Relaxed structures from a DFT study of K on Ga's site in GaN (P63mc)

They can include metastable forms and reference structures, such as a clean host or a free molecule. Learned potentials proposed many of the starting structures, and made any amorphous part.

A periodic cell (Ga149KN150, net moment 2 μB), relaxed in HSE06:
300
Lattice="15.9242 0 0 -7.9621 13.7908 0 0 0 15.534" pbc="T T T"
Ga -0.001 1.836 0
Ga 3.185 1.836 0
Ga 6.369 1.837 0.001
Ga 9.554 1.837 0
Ga 12.738 1.837 0.001
Ga -1.584 4.588 0.007
Ga 1.592 4.593 0.033
Ga 4.768 4.588 0.007
Ga 7.961 4.593 0
Ga 11.147 4.593 0
Ga -3.191 7.355 0.009
Ga 6.374 7.355 0.009
Ga 9.554 7.355 0.004
Ga -4.78 10.115 -0.001
Ga -1.6 10.116 0.011
Ga 1.592 10.109 0.016
Ga 4.784 10.116 0.011
Ga 7.964 10.115 -0.001
Ga -3.188 12.871 0.005
Ga -0.001 12.871 0.002
Ga 3.184 12.871 0.002
Ga 6.371 12.871 0.005
Ga 0 7.348 0.058
Ga 3.183 7.348 0.058
N -6.37 12.869 1.95
N -0.005 1.83 1.955
N 3.188 1.83 1.955
N 6.371 1.837 1.952
N 9.554 1.838 1.952
N 12.737 1.837 1.952
N -1.594 4.596 1.961
N 1.592 4.558 2.003
N 4.777 4.596 1.961
N 7.963 4.595 1.951
N 11.145 4.595 1.951
N -3.194 7.355 1.958
N -0.036 7.375 2.011
N 3.22 7.375 2.011
N 6.377 7.355 1.958
N 9.554 7.356 1.953
N -4.779 10.113 1.951
N -1.597 10.119 1.959
N 1.592 10.111 1.964
N 4.781 10.119 1.959
N 7.963 10.113 1.951
N -3.186 12.869 1.955
N 0 12.872 1.952
N 3.184 12.872 1.952
N 6.37 12.869 1.955
Ga 1.592 6.43 2.541
Ga 1.592 0.918 2.585
Ga 4.777 0.917 2.587
Ga 7.962 0.92 2.588
Ga 11.146 0.92 2.588
Ga 14.33 0.917 2.587
Ga -0.003 3.666 2.603
Ga 3.186 3.666 2.603
Ga 6.37 3.676 2.586
Ga 9.554 3.676 2.588
Ga 12.737 3.676 2.586
Ga -1.605 6.434 2.609
Ga 4.789 6.434 2.609
Ga 7.966 6.433 2.588
Ga 11.142 6.433 2.588
Ga -3.189 9.194 2.589
Ga -0.008 9.201 2.612
Ga 3.192 9.201 2.612
Ga 6.373 9.194 2.589
Ga 9.554 9.194 2.588
Ga -4.78 11.952 2.588
Ga -1.595 11.956 2.59
Ga 1.592 11.955 2.588
Ga 4.778 11.956 2.59
Ga 7.963 11.952 2.588
N 1.592 0.917 4.538
N 4.779 0.919 4.54
N 7.962 0.92 4.54
N 11.145 0.92 4.54
N 14.329 0.919 4.54
N 6.375 3.674 4.538
N 9.554 3.676 4.54
N 12.733 3.674 4.538
N 1.592 6.437 4.53
N 7.965 6.434 4.54
N 11.143 6.434 4.54
N -3.189 9.196 4.54
N 6.373 9.196 4.54
N 9.554 9.194 4.54
N -4.779 11.953 4.54
N -1.594 11.956 4.541
N 1.592 11.959 4.539
N 4.777 11.956 4.541
N 7.962 11.953 4.54
N -0.006 3.672 4.555
N 3.19 3.672 4.555
N -1.601 6.433 4.559
N 4.785 6.433 4.559
N -0.003 9.202 4.561
N 3.187 9.202 4.561
Ga 0 1.834 5.176
Ga 3.184 1.834 5.176
Ga 6.369 1.838 5.175
Ga 9.554 1.839 5.176
Ga 12.738 1.838 5.175
Ga -1.6 4.59 5.173
Ga 1.592 4.602 5.167
Ga 4.783 4.59 5.173
Ga 7.963 4.595 5.175
Ga 11.145 4.595 5.175
Ga -3.193 7.358 5.174
Ga 0.005 7.351 5.169
Ga 3.179 7.351 5.169
Ga 6.377 7.358 5.174
Ga 9.554 7.356 5.175
Ga -4.78 10.116 5.176
Ga -1.601 10.119 5.175
Ga 1.592 10.124 5.173
Ga 4.784 10.119 5.175
Ga 7.964 10.116 5.176
Ga -6.37 12.873 5.177
Ga -3.187 12.874 5.175
Ga -0.001 12.874 5.175
Ga 3.185 12.874 5.175
Ga 6.371 12.874 5.175
N 0 1.833 7.124
N 3.183 1.833 7.124
N 6.37 1.838 7.128
N 9.554 1.839 7.129
N 12.738 1.838 7.128
N -1.602 4.591 7.119
N 1.592 4.6 7.131
N 4.786 4.591 7.119
N 7.963 4.596 7.128
N 11.145 4.596 7.128
N -3.197 7.361 7.123
N 0 7.356 7.137
N 3.184 7.356 7.137
N 6.38 7.361 7.124
N 9.554 7.358 7.127
N -4.78 10.116 7.129
N -1.604 10.121 7.124
N 1.592 10.127 7.12
N 4.787 10.121 7.124
N 7.964 10.116 7.129
N -6.37 12.873 7.129
N -3.188 12.874 7.127
N -0.001 12.874 7.129
N 3.185 12.874 7.129
N 6.371 12.874 7.127
Ga -0.008 3.672 7.748
Ga 3.191 3.672 7.748
Ga -1.61 6.427 7.732
Ga 4.794 6.427 7.732
Ga -0.004 9.212 7.731
Ga 3.188 9.212 7.731
Ga 1.592 0.921 7.768
Ga 4.775 0.921 7.764
Ga 7.961 0.922 7.764
Ga 11.147 0.922 7.764
Ga 14.332 0.921 7.764
Ga 6.372 3.675 7.765
Ga 9.554 3.677 7.764
Ga 12.735 3.675 7.765
Ga 1.592 6.43 7.771
Ga 7.966 6.434 7.761
Ga 11.141 6.434 7.761
Ga -3.191 9.197 7.762
Ga 6.374 9.197 7.762
Ga 9.554 9.196 7.763
Ga -4.779 11.955 7.764
Ga -1.597 11.96 7.761
Ga 1.592 11.961 7.764
Ga 4.78 11.96 7.761
Ga 7.963 11.955 7.764
N 1.592 0.924 9.72
N 4.78 0.919 9.714
N 7.963 0.921 9.717
N 11.145 0.921 9.717
N 14.328 0.919 9.714
N -0.023 3.669 9.685
N 3.207 3.669 9.685
N 6.375 3.675 9.719
N 9.554 3.676 9.718
N 12.733 3.675 9.719
N -1.624 6.424 9.679
N 4.807 6.424 9.679
N 7.969 6.432 9.713
N 11.139 6.432 9.713
N -3.188 9.195 9.717
N -0.006 9.229 9.68
N 3.19 9.229 9.68
N 6.371 9.195 9.717
N 9.554 9.194 9.717
N -4.779 11.954 9.717
N -1.595 11.963 9.712
N 1.592 11.958 9.72
N 4.779 11.963 9.712
N 7.962 11.954 9.717
N 1.592 6.445 9.774
Ga -0.053 7.383 10.232
Ga 3.236 7.383 10.232
Ga -1.593 4.591 10.345
Ga 4.776 4.591 10.345
Ga -3.201 7.354 10.344
Ga 6.384 7.354 10.344
Ga -1.604 10.13 10.341
Ga 1.592 10.119 10.335
Ga 4.787 10.13 10.341
Ga -0.005 1.84 10.361
Ga 3.188 1.84 10.361
Ga 6.368 1.837 10.353
Ga 9.554 1.839 10.352
Ga 12.739 1.837 10.353
Ga 1.592 4.527 10.354
Ga 7.963 4.595 10.354
Ga 11.144 4.595 10.354
Ga 9.554 7.356 10.35
Ga -4.782 10.118 10.353
Ga 7.965 10.118 10.353
Ga -6.37 12.877 10.355
Ga -3.189 12.878 10.352
Ga -0.003 12.876 10.351
Ga 3.186 12.876 10.351
Ga 6.372 12.878 10.352
N -0.421 7.595 12.145
N 3.604 7.595 12.145
N 1.592 4.283 12.205
N -0.033 1.784 12.308
N 3.217 1.784 12.308
N 6.375 1.832 12.307
N 9.554 1.837 12.306
N 12.732 1.832 12.307
N -1.593 4.593 12.305
N 4.776 4.593 12.305
N 7.964 4.593 12.309
N 11.144 4.593 12.309
N -3.24 7.363 12.3
N 6.423 7.363 12.3
N 9.554 7.359 12.303
N -4.786 10.118 12.306
N 1.592 10.102 12.303
N 7.969 10.118 12.306
N -1.632 10.159 12.298
N 4.816 10.159 12.298
N -6.37 12.866 12.306
N -3.188 12.867 12.304
N 0 12.871 12.307
N 3.184 12.871 12.307
N 6.371 12.867 12.304
K 1.592 6.592 12.823
Ga 1.592 0.92 12.935
Ga 4.788 0.904 12.95
Ga 7.965 0.922 12.945
Ga 11.142 0.922 12.945
Ga 14.32 0.904 12.95
Ga 0.009 3.63 12.942
Ga 3.174 3.63 12.942
Ga 6.371 3.666 12.944
Ga 9.554 3.671 12.945
Ga 12.737 3.666 12.944
Ga 7.989 6.428 12.949
Ga 11.119 6.428 12.948
Ga -3.204 9.201 12.944
Ga 6.387 9.202 12.944
Ga 9.554 9.196 12.943
Ga -4.781 11.956 12.943
Ga 1.592 11.966 12.945
Ga 7.965 11.956 12.943
Ga -1.705 6.399 12.973
Ga 4.888 6.399 12.973
Ga -0.048 9.307 12.976
Ga 3.232 9.307 12.976
Ga -1.606 11.981 12.95
Ga 4.79 11.981 12.95
N 1.592 0.917 14.894
N 4.783 0.913 14.903
N 7.964 0.917 14.897
N 11.144 0.917 14.897
N 14.325 0.913 14.903
N -0.004 3.668 14.903
N 3.187 3.668 14.903
N 6.369 3.676 14.897
N 9.554 3.675 14.897
N 12.739 3.676 14.897
N -1.598 6.434 14.905
N 4.782 6.434 14.905
N 7.965 6.433 14.899
N 11.143 6.433 14.899
N -3.186 9.193 14.897
N -0.004 9.195 14.905
N 3.188 9.195 14.905
N 6.37 9.193 14.897
N 9.554 9.192 14.896
N 1.592 11.946 14.897
N -4.777 11.951 14.896
N -1.593 11.952 14.901
N 4.776 11.952 14.901
N 7.961 11.951 14.896
N 1.592 6.436 15.231
Ga -6.37 12.873 15.53

A periodic cell (Ga149KN150, charge -1, net moment 1 μB), relaxed in HSE06:
300
Lattice="15.9242 0 0 -7.9621 13.7908 0 0 0 15.534" pbc="T T T"
Ga 3.188 1.845 0.002
Ga 6.371 1.841 0
Ga 12.739 1.843 -0.001
Ga -1.592 4.598 0.001
Ga 1.589 4.605 0.009
Ga 4.781 4.6 0.006
Ga -3.184 7.356 0.001
Ga 9.557 7.354 -0.001
Ga -1.588 10.108 0.009
Ga -6.363 12.876 -0.001
Ga -3.179 12.872 0.002
Ga 0.004 12.874 0.006
N 3.18 6.994 1.828
N 1.276 10.291 1.828
N 5.232 10.377 1.769
N 0.001 1.835 1.949
N -0.008 7.351 1.949
N 6.365 7.356 1.948
N -4.781 10.117 1.949
N 8.028 10.125 1.942
N 3.183 12.868 1.948
N 6.412 12.924 1.942
N 3.186 1.833 1.952
N 6.367 1.838 1.951
N 9.554 1.846 1.953
N 12.735 1.841 1.954
N 1.554 4.536 1.954
N 4.814 4.534 1.952
N -1.604 4.593 1.954
N 7.967 4.594 1.953
N 11.144 4.596 1.951
N -3.195 7.349 1.954
N 9.554 7.352 1.954
N -1.665 10.111 1.954
N -6.359 12.878 1.951
N -3.19 12.876 1.952
N -0.037 12.936 1.952
K 3.33 9.279 2.528
Ga 1.596 0.925 2.586
Ga 4.778 0.921 2.586
Ga 7.951 0.941 2.595
Ga 11.138 0.922 2.587
Ga 14.341 0.951 2.593
Ga -0.016 3.664 2.593
Ga 3.181 3.681 2.577
Ga 6.382 3.658 2.595
Ga 9.557 3.68 2.589
Ga 12.733 3.681 2.589
Ga -1.591 6.438 2.586
Ga 1.59 6.397 2.576
Ga 4.762 6.378 2.579
Ga 7.959 6.427 2.587
Ga 11.146 6.43 2.589
Ga -3.206 9.188 2.593
Ga -0.036 9.212 2.576
Ga 6.491 9.168 2.609
Ga 9.586 9.188 2.593
Ga -1.592 11.949 2.577
Ga -4.772 11.954 2.586
Ga 1.534 11.969 2.579
Ga 7.981 11.964 2.586
Ga 4.815 12.071 2.609
N 1.59 0.92 4.541
N 4.776 0.92 4.542
N 7.96 0.927 4.549
N 11.145 0.917 4.542
N 14.33 0.922 4.545
N -0.01 3.671 4.548
N 3.183 3.677 4.539
N 6.374 3.673 4.549
N 9.554 3.678 4.543
N 12.734 3.676 4.543
N -1.597 6.434 4.543
N 1.586 6.427 4.544
N 4.776 6.428 4.544
N 7.958 6.437 4.542
N 11.143 6.433 4.543
N -3.196 9.19 4.548
N -0.012 9.194 4.544
N 6.371 9.196 4.544
N 9.555 9.192 4.545
N -4.779 11.951 4.541
N -1.595 11.952 4.539
N 1.584 11.956 4.544
N 4.779 11.953 4.544
N 7.962 11.953 4.541
N 3.182 9.193 4.942
Ga 0 1.839 5.182
Ga 3.185 1.842 5.173
Ga 6.367 1.838 5.183
Ga 9.552 1.839 5.178
Ga 12.735 1.838 5.178
Ga -1.595 4.598 5.177
Ga 1.588 4.598 5.174
Ga 4.776 4.596 5.176
Ga 7.96 4.596 5.178
Ga 11.145 4.597 5.179
Ga 3.177 7.346 5.218
Ga 6.355 7.35 5.181
Ga -3.186 7.353 5.177
Ga 0.005 7.359 5.172
Ga 9.551 7.353 5.178
Ga -4.778 10.114 5.182
Ga -1.595 10.11 5.174
Ga 1.58 10.112 5.219
Ga 4.776 10.113 5.245
Ga 7.965 10.115 5.185
Ga -6.367 12.874 5.176
Ga -3.183 12.871 5.173
Ga -0.002 12.872 5.176
Ga 3.172 12.863 5.181
Ga 6.372 12.874 5.185
N 0 1.837 7.133
N 3.184 1.837 7.128
N 6.367 1.838 7.135
N 9.554 1.841 7.132
N 12.738 1.84 7.131
N -1.597 4.595 7.131
N 1.586 4.587 7.132
N 4.781 4.588 7.133
N 7.963 4.596 7.132
N 11.145 4.597 7.132
N -3.189 7.354 7.131
N -0.003 7.354 7.135
N 6.368 7.356 7.138
N 9.554 7.354 7.131
N -4.78 10.115 7.133
N -1.605 10.114 7.132
N 7.97 10.114 7.135
N -6.369 12.873 7.13
N -3.188 12.873 7.128
N -0.007 12.88 7.133
N 3.184 12.871 7.138
N 6.374 12.879 7.135
N 3.183 7.305 7.187
N 1.548 10.138 7.187
N 4.82 10.139 7.196
Ga 3.179 9.191 7.692
Ga 1.593 0.92 7.766
Ga 4.775 0.919 7.766
Ga 7.959 0.922 7.766
Ga 11.145 0.92 7.764
Ga 14.332 0.925 7.767
Ga -0.003 3.676 7.765
Ga 3.183 3.677 7.762
Ga 6.369 3.675 7.766
Ga 9.554 3.678 7.767
Ga 12.738 3.679 7.766
Ga -1.593 6.436 7.762
Ga 1.584 6.424 7.781
Ga 4.778 6.424 7.783
Ga 7.961 6.435 7.764
Ga 11.146 6.435 7.766
Ga -3.188 9.193 7.765
Ga -0.015 9.194 7.781
Ga 6.382 9.193 7.79
Ga 9.558 9.193 7.767
Ga -4.777 11.954 7.766
Ga -1.595 11.952 7.762
Ga 1.582 11.96 7.783
Ga 4.782 11.964 7.79
Ga 7.964 11.954 7.766
N 1.593 0.92 9.719
N 4.776 0.92 9.719
N 7.961 0.923 9.719
N 11.146 0.927 9.715
N 14.332 0.924 9.719
N -0.003 3.677 9.717
N 3.184 3.675 9.716
N 6.372 3.676 9.719
N 9.555 3.679 9.72
N 12.738 3.679 9.719
N -1.599 6.433 9.715
N 1.584 6.43 9.732
N 4.784 6.43 9.734
N 7.968 6.433 9.716
N 11.146 6.435 9.719
N -3.188 9.193 9.717
N -0.01 9.191 9.732
N 3.185 9.195 9.694
N 6.379 9.192 9.738
N 9.558 9.193 9.719
N -4.777 11.953 9.719
N -1.596 11.954 9.716
N 1.59 11.962 9.734
N 4.779 11.963 9.738
N 7.966 11.955 9.717
Ga 3.183 7.365 10.341
Ga 1.599 10.108 10.341
Ga 4.767 10.108 10.343
Ga 0.001 1.842 10.354
Ga 3.186 1.84 10.356
Ga 6.369 1.839 10.355
Ga 9.553 1.84 10.355
Ga 12.738 1.841 10.354
Ga -1.593 4.598 10.354
Ga 1.592 4.593 10.354
Ga 4.776 4.592 10.355
Ga 7.962 4.596 10.355
Ga 11.146 4.598 10.356
Ga 6.376 7.349 10.352
Ga -3.185 7.355 10.354
Ga -0.008 7.352 10.352
Ga 9.555 7.354 10.354
Ga -4.775 10.114 10.354
Ga -1.597 10.116 10.354
Ga 7.97 10.117 10.353
Ga -6.367 12.874 10.355
Ga -3.184 12.873 10.356
Ga -0.005 12.874 10.355
Ga 3.182 12.881 10.352
Ga 6.376 12.877 10.353
N 0.003 1.842 12.306
N 3.186 1.84 12.309
N 6.369 1.839 12.306
N 9.554 1.841 12.307
N 12.739 1.842 12.307
N -1.594 4.597 12.306
N 1.593 4.589 12.301
N 4.777 4.589 12.302
N 7.963 4.597 12.307
N 11.147 4.598 12.308
N 6.38 7.349 12.296
N -3.186 7.355 12.306
N -0.01 7.35 12.294
N 3.185 7.359 12.302
N 9.556 7.355 12.307
N -4.774 10.116 12.306
N -1.599 10.119 12.301
N 1.595 10.113 12.302
N 4.778 10.114 12.309
N 7.976 10.121 12.301
N -6.365 12.875 12.308
N -3.184 12.873 12.309
N -0.007 12.876 12.302
N 3.184 12.885 12.296
N 6.382 12.881 12.301
Ga 1.595 0.923 12.944
Ga 4.778 0.921 12.946
Ga 7.961 0.92 12.945
Ga 11.146 0.924 12.945
Ga 14.335 0.927 12.941
Ga 0.001 3.681 12.945
Ga 3.185 3.68 12.949
Ga 6.369 3.677 12.945
Ga 9.554 3.678 12.944
Ga 12.74 3.68 12.945
Ga -1.593 6.436 12.947
Ga 1.585 6.433 12.925
Ga 4.782 6.433 12.925
Ga 7.965 6.434 12.945
Ga 11.149 6.437 12.945
Ga -3.182 9.194 12.945
Ga -0.007 9.19 12.925
Ga 6.385 9.188 12.908
Ga 9.562 9.194 12.941
Ga -4.773 11.953 12.944
Ga -1.591 11.952 12.949
Ga 1.591 11.959 12.925
Ga 4.779 11.97 12.908
Ga 7.968 11.956 12.941
Ga 3.18 9.192 12.959
N 1.594 0.923 14.896
N 4.778 0.921 14.897
N 7.961 0.925 14.893
N 11.148 0.927 14.898
N 14.335 0.932 14.891
N -0.003 3.678 14.893
N 3.185 3.682 14.899
N 6.374 3.675 14.893
N 9.555 3.679 14.896
N 12.738 3.679 14.897
N -1.6 6.432 14.897
N 1.568 6.425 14.857
N 4.803 6.425 14.859
N 7.969 6.434 14.898
N 11.147 6.435 14.897
N -3.187 9.192 14.893
N -0.022 9.179 14.857
N 3.193 9.2 14.938
N 6.406 9.184 14.853
N 9.566 9.191 14.891
N -4.774 11.953 14.896
N -1.59 11.951 14.899
N 1.595 11.981 14.859
N 4.786 11.99 14.853
N 7.967 11.956 14.895
Ga 4.823 10.14 15.404
Ga 0.003 1.847 15.532
Ga 9.551 1.84 15.532
Ga 7.961 4.595 15.532
Ga 11.146 4.598 15.532
Ga 3.182 7.298 15.525
Ga 0.002 7.357 15.529
Ga 6.367 7.352 15.519
Ga -4.769 10.113 15.532
Ga 1.54 10.14 15.525
Ga 7.98 10.114 15.52
Ga 3.18 12.871 15.519
Ga 6.378 12.888 15.52

A periodic cell (Ga149KN150, charge -2), relaxed in HSE06:
300
Lattice="15.9242 0 0 -7.9621 13.7908 0 0 0 15.534" pbc="T T T"
Ga -0.002 1.84 0.002
Ga 3.184 1.842 0.004
Ga 6.371 1.84 0.002
Ga 9.553 1.838 0.001
Ga 12.74 1.838 0.001
Ga -1.592 4.597 0.001
Ga 1.59 4.605 0.008
Ga 4.779 4.605 0.008
Ga 7.96 4.597 0.001
Ga 11.147 4.597 -0.001
Ga -3.185 7.357 0.001
Ga 9.554 7.357 0.001
Ga -4.778 10.111 0.002
Ga -1.587 10.108 0.008
Ga 7.956 10.108 0.008
Ga -6.373 12.87 0.004
Ga -3.182 12.87 0.004
Ga 0.008 12.869 0.008
Ga 6.361 12.869 0.008
N 3.184 6.942 1.798
N 1.234 10.32 1.797
N 5.135 10.32 1.798
N -0.003 7.354 1.946
N 6.372 7.354 1.947
N 3.185 12.875 1.947
N 0.001 1.838 1.952
N 3.184 1.831 1.954
N 6.368 1.838 1.952
N 9.557 1.848 1.955
N 12.736 1.848 1.955
N 1.55 4.526 1.953
N 4.819 4.526 1.953
N -1.602 4.595 1.955
N 7.971 4.595 1.955
N 11.147 4.597 1.951
N -3.192 7.348 1.955
N 9.561 7.348 1.955
N -4.778 10.115 1.952
N -1.675 10.112 1.953
N 8.044 10.112 1.953
N -6.363 12.876 1.954
N -3.192 12.876 1.954
N -0.041 12.944 1.953
N 6.41 12.944 1.953
Ga 1.591 0.92 2.585
Ga 4.778 0.92 2.585
Ga 7.954 0.945 2.594
Ga 11.147 0.912 2.584
Ga 14.339 0.945 2.594
Ga -0.018 3.659 2.594
Ga 3.184 3.682 2.574
Ga 6.387 3.659 2.594
Ga 9.559 3.681 2.589
Ga 12.734 3.681 2.589
Ga -1.587 6.44 2.584
Ga 1.594 6.384 2.566
Ga 4.775 6.384 2.566
Ga 7.955 6.44 2.584
Ga 11.147 6.43 2.589
Ga -3.211 9.188 2.594
Ga -0.045 9.222 2.565
K 3.184 9.194 2.633
Ga 6.414 9.222 2.566
Ga 9.58 9.188 2.594
Ga -4.778 11.951 2.585
Ga -1.59 11.95 2.574
Ga 1.546 11.977 2.565
Ga 4.823 11.977 2.565
Ga 7.959 11.95 2.574
N 1.591 0.92 4.542
N 4.778 0.92 4.542
N 7.961 0.929 4.55
N 11.147 0.92 4.543
N 14.332 0.929 4.55
N -0.008 3.673 4.55
N 3.184 3.677 4.539
N 6.377 3.673 4.55
N 9.557 3.679 4.545
N 12.736 3.679 4.545
N -1.593 6.436 4.543
N 1.591 6.429 4.539
N 4.778 6.429 4.539
N 7.962 6.436 4.543
N 11.147 6.433 4.545
N -3.193 9.19 4.55
N -0.007 9.196 4.539
N 6.376 9.197 4.539
N 9.562 9.19 4.55
N -4.778 11.951 4.542
N -1.594 11.953 4.539
N 1.587 11.956 4.539
N 4.782 11.956 4.539
N 7.962 11.953 4.539
N 3.185 9.194 5.065
Ga 0 1.839 5.182
Ga 3.184 1.842 5.171
Ga 6.369 1.839 5.182
Ga 9.557 1.839 5.177
Ga 12.737 1.839 5.177
Ga -1.594 4.6 5.177
Ga 1.59 4.599 5.172
Ga 4.779 4.599 5.172
Ga 7.962 4.6 5.177
Ga 11.147 4.597 5.179
Ga 3.184 7.333 5.236
Ga -3.184 7.354 5.177
Ga 0.011 7.362 5.169
Ga 6.358 7.362 5.169
Ga 9.553 7.354 5.177
Ga -4.778 10.114 5.182
Ga -1.593 10.111 5.172
Ga 1.573 10.125 5.236
Ga 4.796 10.125 5.236
Ga 7.962 10.111 5.172
Ga -6.372 12.87 5.171
Ga -3.183 12.87 5.171
Ga 0.002 12.873 5.172
Ga 3.185 12.859 5.169
Ga 6.367 12.873 5.172
N 0.002 1.838 7.135
N 3.184 1.836 7.128
N 6.367 1.838 7.135
N 9.554 1.842 7.132
N 12.739 1.842 7.132
N -1.596 4.596 7.132
N 1.585 4.584 7.131
N 4.784 4.584 7.131
N 7.965 4.596 7.132
N 11.147 4.597 7.133
N -3.188 7.354 7.132
N -0.001 7.355 7.134
N 6.37 7.355 7.134
N 9.557 7.354 7.132
N -4.778 10.116 7.135
N -1.607 10.114 7.131
N 7.976 10.114 7.131
N -6.368 12.873 7.128
N -3.188 12.873 7.128
N -0.008 12.884 7.131
N 3.185 12.873 7.134
N 6.377 12.884 7.131
N 3.184 7.285 7.199
N 1.531 10.148 7.199
N 4.838 10.148 7.199
Ga 3.185 9.194 7.639
Ga 1.594 0.919 7.765
Ga 4.775 0.919 7.765
Ga 7.96 0.923 7.765
Ga 11.147 0.919 7.761
Ga 14.333 0.923 7.765
Ga -0.002 3.675 7.765
Ga 3.184 3.677 7.761
Ga 6.371 3.675 7.765
Ga 9.555 3.678 7.767
Ga 12.739 3.678 7.767
Ga -1.592 6.436 7.761
Ga 1.583 6.42 7.786
Ga 4.786 6.42 7.786
Ga 7.961 6.437 7.761
Ga 11.147 6.435 7.767
Ga -3.189 9.194 7.765
Ga -0.019 9.194 7.786
Ga 6.388 9.194 7.786
Ga 9.558 9.194 7.765
Ga -4.778 11.954 7.765
Ga -1.593 11.953 7.761
Ga 1.583 11.968 7.786
Ga 4.786 11.968 7.786
Ga 7.962 11.953 7.761
N 1.593 0.919 9.72
N 4.776 0.919 9.72
N 7.961 0.924 9.718
N 11.147 0.928 9.714
N 14.332 0.924 9.718
N -0.003 3.675 9.718
N 3.184 3.674 9.714
N 6.372 3.675 9.718
N 9.555 3.678 9.72
N 12.738 3.678 9.72
N -1.6 6.432 9.714
N 1.582 6.427 9.734
N 4.787 6.427 9.734
N 7.969 6.432 9.714
N 11.147 6.435 9.72
N -3.189 9.193 9.718
N -0.013 9.19 9.734
N 3.184 9.194 9.67
N 6.382 9.19 9.734
N 9.558 9.193 9.718
N -4.778 11.953 9.72
N -1.596 11.954 9.714
N 1.59 11.966 9.734
N 4.779 11.966 9.734
N 7.965 11.954 9.714
Ga 3.184 7.371 10.331
Ga 1.605 10.106 10.331
Ga 4.764 10.106 10.331
Ga -0.001 1.839 10.356
Ga 3.184 1.839 10.357
Ga 6.369 1.839 10.356
Ga 9.554 1.839 10.355
Ga 12.739 1.839 10.355
Ga -1.593 4.597 10.355
Ga 1.592 4.592 10.356
Ga 4.777 4.592 10.356
Ga 7.962 4.597 10.355
Ga 11.147 4.597 10.357
Ga -3.185 7.355 10.355
Ga -0.008 7.351 10.353
Ga 6.377 7.351 10.353
Ga 9.554 7.355 10.355
Ga -4.778 10.113 10.356
Ga -1.597 10.116 10.356
Ga 7.966 10.116 10.356
Ga -6.37 12.872 10.357
Ga -3.185 12.871 10.357
Ga -0.005 12.874 10.356
Ga 3.184 12.88 10.353
Ga 6.374 12.874 10.356
N 0 1.839 12.307
N 3.184 1.838 12.309
N 6.369 1.839 12.307
N 9.554 1.841 12.307
N 12.739 1.841 12.307
N -1.594 4.596 12.307
N 1.592 4.586 12.3
N 4.777 4.586 12.3
N 7.963 4.596 12.307
N 11.147 4.597 12.309
N -0.011 7.349 12.292
N 6.38 7.349 12.292
N -3.187 7.355 12.307
N 3.184 7.358 12.292
N 9.556 7.355 12.307
N -4.778 10.114 12.307
N -1.602 10.119 12.301
N 1.594 10.112 12.292
N 4.775 10.112 12.292
N 7.971 10.119 12.301
N -6.369 12.872 12.309
N -3.186 12.872 12.309
N -0.01 12.877 12.3
N 3.184 12.884 12.292
N 6.379 12.877 12.301
Ga 1.592 0.92 12.948
Ga 4.777 0.92 12.948
Ga 7.961 0.919 12.947
Ga 11.147 0.92 12.948
Ga 14.332 0.919 12.947
Ga 0.001 3.678 12.947
Ga 6.368 3.678 12.947
Ga 9.553 3.677 12.947
Ga 12.74 3.677 12.947
Ga -1.593 6.436 12.948
Ga 1.587 6.434 12.921
Ga 4.782 6.434 12.921
Ga 7.962 6.436 12.948
Ga 11.147 6.437 12.947
Ga -3.185 9.195 12.947
Ga -0.004 9.191 12.921
Ga 6.373 9.191 12.921
Ga 9.554 9.195 12.947
Ga -4.778 11.952 12.948
Ga 1.593 11.957 12.921
Ga 4.776 11.957 12.921
Ga 3.184 3.679 12.951
Ga 3.184 9.194 12.962
Ga -1.592 11.952 12.951
Ga 7.961 11.952 12.951
N 1.564 6.421 14.85
N 4.805 6.421 14.85
N -0.027 9.178 14.85
N 6.396 9.178 14.85
N 1.593 11.984 14.85
N 4.776 11.984 14.85
N 1.592 0.92 14.898
N 4.777 0.92 14.898
N 7.961 0.925 14.894
N 11.147 0.929 14.897
N 14.332 0.925 14.894
N -0.004 3.675 14.894
N 3.184 3.679 14.899
N 6.373 3.675 14.894
N 9.555 3.678 14.897
N 12.738 3.678 14.897
N -1.601 6.431 14.897
N 7.97 6.431 14.897
N 11.147 6.435 14.897
N -3.19 9.192 14.894
N 3.184 9.194 14.918
N 9.559 9.192 14.894
N -4.778 11.952 14.898
N -1.592 11.952 14.899
N 7.961 11.952 14.9
Ga 3.184 7.309 15.512
Ga 0.005 7.359 15.523
Ga 6.364 7.359 15.523
Ga 1.552 10.137 15.512
Ga 4.817 10.137 15.512
Ga 3.184 12.865 15.523
